Relaxed surfaces of Ba2BiPO6 (Cmc21)

Miller indices refer to the conventional cell with roughly a = 9.8 Å, b = 12.6 Å, c = 5.8 Å. A slab's termination, or an adsorbate's site, needn't be the most stable one. Unless it was free, the lattice is the bulk crystal's, which may come from another functional.

A (010) slab (8 Ba, 4 Bi, 24 O and 4 P atoms), relaxed in r2SCAN with the first 16 atoms held:
40
Lattice="5.8094 0 0 0 9.9089 0 0 0 28.1734" pbc="T T F"
O 2.297 4.954 11.795
Bi 1.349 0 11.915
Ba 4.368 3.008 12.38
Ba 4.368 6.901 12.38
O 0.184 4.954 13.246
P 1.722 4.954 13.244
O 2.253 3.683 13.957
O 2.253 6.226 13.957
O 5.158 1.271 14.216
O 5.158 8.638 14.216
O 3.088 0 14.928
P 4.626 0 14.929
Ba 1.463 1.946 15.794
Ba 1.463 7.963 15.794
Bi 4.253 4.954 16.258
O 5.202 0 16.378
O 5.097 3.661 8.191
O 5.097 6.248 8.191
P 4.616 4.954 8.86
O 3.077 4.954 8.969
Ba 1.413 3.093 9.479
Ba 1.413 6.815 9.479
Bi 4.278 0 9.946
O 5.266 4.954 10.313
O 2.843 1.328 10.913
O 5.766 1.322 10.875
O 2.843 8.581 10.913
O 5.766 8.587 10.875
O 2.861 3.633 17.299
O 5.748 3.627 17.26
O 2.861 6.276 17.299
O 5.748 6.282 17.26
O 2.361 0 17.86
Bi 1.374 4.954 18.227
Ba 4.318 1.861 18.694
Ba 4.318 8.048 18.694
O 0.172 0 19.205
P 1.711 0 19.314
O 2.192 1.293 19.982
O 2.192 8.616 19.982
